Relaxed structures from a DFT study of one K atom on free-standing pristine monolayer h-BN

They can include metastable forms and reference structures, such as a clean host or a free molecule. Learned potentials proposed many of the starting structures, and made any amorphous part.

A slab (B36KN36, net moment 1 μB), relaxed in r2SCAN+rVV10:
73
Lattice="14.9964 0 0 -7.4982 12.9873 0 0 0 14" pbc="T T F"
N 1.248 0.726 5.384
N 3.748 0.726 5.381
N 6.247 0.726 5.387
N 8.747 0.726 5.388
N 11.246 0.726 5.381
N 13.746 0.726 5.385
B 2.502 1.45 5.383
B 4.999 1.448 5.387
B 7.497 1.448 5.39
B 9.995 1.448 5.387
B 12.492 1.45 5.384
B -0.001 1.451 5.369
N -0.001 2.891 5.371
N 2.499 2.89 5.381
N 4.998 2.891 5.389
N 7.497 2.89 5.392
N 9.996 2.891 5.39
N 12.496 2.89 5.382
B -1.252 3.613 5.38
B 1.25 3.613 5.38
B 3.749 3.613 5.388
B 6.248 3.612 5.392
B 8.746 3.612 5.393
B 11.245 3.613 5.389
N -1.251 5.055 5.385
N 1.249 5.055 5.384
N 3.748 5.055 5.389
N 6.247 5.055 5.393
N 8.747 5.055 5.394
N 11.246 5.055 5.39
B -2.501 5.777 5.39
B -0.001 5.777 5.387
B 2.499 5.777 5.389
B 4.998 5.776 5.392
B 7.497 5.776 5.394
B 9.996 5.776 5.393
N -2.501 7.219 5.39
N -0.001 7.219 5.389
N 2.498 7.22 5.39
N 4.998 7.219 5.39
N 7.497 7.219 5.392
N 9.996 7.219 5.391
B -3.75 7.941 5.39
B -1.251 7.941 5.39
B 1.249 7.941 5.39
B 3.748 7.941 5.39
B 6.247 7.94 5.39
B 8.747 7.94 5.39
N -3.75 9.384 5.385
N -1.251 9.384 5.389
N 1.249 9.384 5.389
N 3.748 9.384 5.385
N 6.248 9.384 5.384
N 8.747 9.384 5.384
B -4.999 10.104 5.381
B -2.5 10.105 5.386
B -0.001 10.106 5.389
B 2.498 10.105 5.386
B 4.997 10.104 5.381
B 7.497 10.101 5.385
N -5 11.548 5.371
N -2.501 11.549 5.383
N -0.001 11.549 5.388
N 2.498 11.549 5.384
N 4.997 11.548 5.371
N 7.497 11.549 5.386
B -6.246 12.268 5.369
B -3.748 12.27 5.379
B -1.25 12.27 5.387
B 1.248 12.27 5.387
B 3.746 12.27 5.379
B 6.244 12.268 5.369
K 7.476 12.966 8.631

A slab (B36KN36, net moment 1 μB), relaxed in r2SCAN+rVV10:
73
Lattice="14.9964 0 0 -7.4982 12.9873 0 0 0 14" pbc="T T F"
N 1.231 0.713 5.387
N 3.731 0.712 5.371
N 6.23 0.712 5.383
N 8.729 0.712 5.387
N 11.228 0.712 5.384
N 13.728 0.712 5.372
B -0.022 1.432 5.371
B 2.484 1.431 5.369
B 4.982 1.434 5.379
B 7.48 1.434 5.387
B 9.978 1.434 5.387
B 12.476 1.434 5.38
N -0.018 2.876 5.386
N 2.48 2.876 5.386
N 4.98 2.877 5.381
N 7.479 2.877 5.387
N 9.979 2.877 5.388
N 12.478 2.877 5.382
B -1.272 3.6 5.384
B 1.231 3.602 5.369
B 3.734 3.6 5.383
B 6.231 3.599 5.387
B 8.729 3.598 5.39
B 11.227 3.599 5.388
N -1.269 5.041 5.382
N 1.231 5.041 5.37
N 3.73 5.041 5.381
N 6.23 5.041 5.389
N 8.729 5.041 5.392
N 11.228 5.041 5.39
B -2.519 5.763 5.388
B -0.02 5.764 5.379
B 2.482 5.764 5.379
B 4.981 5.763 5.387
B 7.48 5.763 5.392
B 9.978 5.763 5.392
N -2.519 7.206 5.389
N -0.019 7.205 5.383
N 2.481 7.205 5.383
N 4.98 7.206 5.388
N 7.479 7.206 5.393
N 9.979 7.206 5.393
B -3.768 7.927 5.391
B -1.269 7.927 5.388
B 1.231 7.927 5.385
B 3.731 7.927 5.387
B 6.23 7.927 5.391
B 8.729 7.927 5.393
N -3.768 9.37 5.39
N -1.269 9.37 5.388
N 1.231 9.37 5.387
N 3.73 9.37 5.388
N 6.23 9.37 5.39
N 8.729 9.37 5.392
B -5.018 10.09 5.39
B -2.518 10.091 5.388
B -0.019 10.092 5.388
B 2.481 10.092 5.388
B 4.98 10.091 5.389
B 7.479 10.09 5.39
N -5.018 11.534 5.384
N -2.518 11.535 5.384
N -0.019 11.535 5.387
N 2.481 11.535 5.387
N 4.98 11.535 5.385
N 7.479 11.534 5.384
B -6.267 12.252 5.386
B -3.767 12.254 5.38
B -1.268 12.256 5.385
B 1.231 12.256 5.388
B 3.73 12.256 5.386
B 6.229 12.254 5.381
K 1.265 2.14 8.631

A slab (B36KN36, net moment 1 μB), relaxed in r2SCAN+rVV10:
73
Lattice="14.9964 0 0 -7.4982 12.9873 0 0 0 14" pbc="T T F"
N 1.248 0.722 5.34
N 3.747 0.722 5.32
N 6.247 0.723 5.329
N 8.746 0.723 5.334
N 11.245 0.723 5.329
N 13.745 0.722 5.32
B -0.006 1.446 5.318
B 2.501 1.446 5.317
B 4.999 1.445 5.326
B 7.497 1.444 5.333
B 9.995 1.444 5.333
B 12.493 1.445 5.326
N -0.002 2.887 5.32
N 2.498 2.887 5.319
N 4.997 2.887 5.327
N 7.497 2.887 5.334
N 9.996 2.887 5.334
N 12.495 2.887 5.328
B -1.254 3.61 5.326
B 1.248 3.61 5.322
B 3.749 3.61 5.326
B 6.248 3.609 5.333
B 8.746 3.609 5.336
B 11.245 3.609 5.333
N -1.252 5.051 5.329
N 1.248 5.051 5.326
N 3.748 5.051 5.329
N 6.247 5.051 5.334
N 8.746 5.051 5.336
N 11.245 5.051 5.334
B -2.502 5.773 5.333
B -0.002 5.773 5.33
B 2.498 5.773 5.33
B 4.998 5.773 5.333
B 7.497 5.773 5.335
B 9.996 5.773 5.335
N -2.501 7.216 5.333
N -0.002 7.216 5.333
N 2.498 7.216 5.333
N 4.997 7.216 5.333
N 7.496 7.216 5.333
N 9.996 7.216 5.333
B -3.751 7.937 5.333
B -1.252 7.937 5.334
B 1.248 7.938 5.334
B 3.747 7.937 5.334
B 6.247 7.937 5.333
B 8.746 7.936 5.332
N -3.751 9.38 5.329
N -1.252 9.38 5.333
N 1.248 9.38 5.335
N 3.747 9.38 5.333
N 6.247 9.38 5.329
N 8.746 9.38 5.326
B -5 10.099 5.325
B -2.501 10.101 5.33
B -0.002 10.102 5.334
B 2.498 10.102 5.334
B 4.997 10.101 5.33
B 7.496 10.099 5.325
N -5.001 11.545 5.319
N -2.501 11.545 5.326
N -0.002 11.545 5.333
N 2.498 11.545 5.333
N 4.997 11.545 5.326
N 7.497 11.545 5.319
B -6.25 12.262 5.316
B -3.749 12.266 5.321
B -1.251 12.267 5.33
B 1.248 12.267 5.334
B 3.747 12.267 5.33
B 6.245 12.266 5.321
K 1.284 0.671 8.684

A slab (B36KN36, net moment 1 μB), relaxed in r2SCAN+rVV10:
73
Lattice="14.9964 0 0 -7.4982 12.9873 0 0 0 14" pbc="T T F"
N 1.245 0.723 5.349
N 3.745 0.723 5.334
N 6.245 0.723 5.345
N 8.744 0.723 5.348
N 11.243 0.723 5.341
N 13.743 0.723 5.329
B -0.007 1.446 5.319
B 2.5 1.446 5.333
B 4.997 1.445 5.342
B 7.495 1.445 5.349
B 9.993 1.445 5.347
B 12.49 1.446 5.336
N -0.004 2.887 5.329
N 2.496 2.887 5.334
N 4.995 2.888 5.344
N 7.494 2.888 5.35
N 9.994 2.888 5.348
N 12.493 2.888 5.337
B -1.256 3.611 5.336
B 1.247 3.611 5.333
B 3.747 3.61 5.342
B 6.245 3.61 5.349
B 11.242 3.61 5.345
N -1.254 5.052 5.341
N 1.246 5.052 5.338
N 3.745 5.052 5.345
N 11.243 5.052 5.348
B -2.504 5.774 5.347
B -0.004 5.774 5.343
B 2.496 5.774 5.345
B 4.996 5.774 5.349
N -2.503 7.216 5.349
N -0.004 7.216 5.347
N 2.496 7.217 5.348
N 4.995 7.217 5.35
B -3.753 7.938 5.349
B -1.254 7.938 5.349
B 1.246 7.938 5.349
B 3.745 7.938 5.349
B 6.245 7.937 5.349
B 8.744 7.937 5.349
N -3.753 9.381 5.345
N -1.254 9.381 5.349
N 1.246 9.381 5.35
N 3.745 9.381 5.348
N 6.245 9.381 5.345
N 8.744 9.381 5.344
B -5.002 10.101 5.342
B -2.503 10.102 5.346
B -0.004 10.103 5.35
B 2.496 10.103 5.349
B 4.995 10.102 5.345
B 7.494 10.1 5.342
N -5.003 11.545 5.334
N -2.503 11.546 5.342
N -0.004 11.546 5.349
N 2.496 11.546 5.347
N 4.995 11.546 5.338
N 7.494 11.546 5.334
B -6.252 12.263 5.333
B -3.752 12.266 5.338
B -1.253 12.267 5.346
B 1.246 12.267 5.349
B 3.745 12.267 5.343
B 6.243 12.265 5.333
B 8.744 3.609 5.351
N 6.245 5.052 5.351
N 8.744 5.052 5.352
B 7.494 5.773 5.352
B 9.993 5.774 5.351
N 7.494 7.216 5.351
N 9.994 7.216 5.35
K 0.807 0.985 8.681
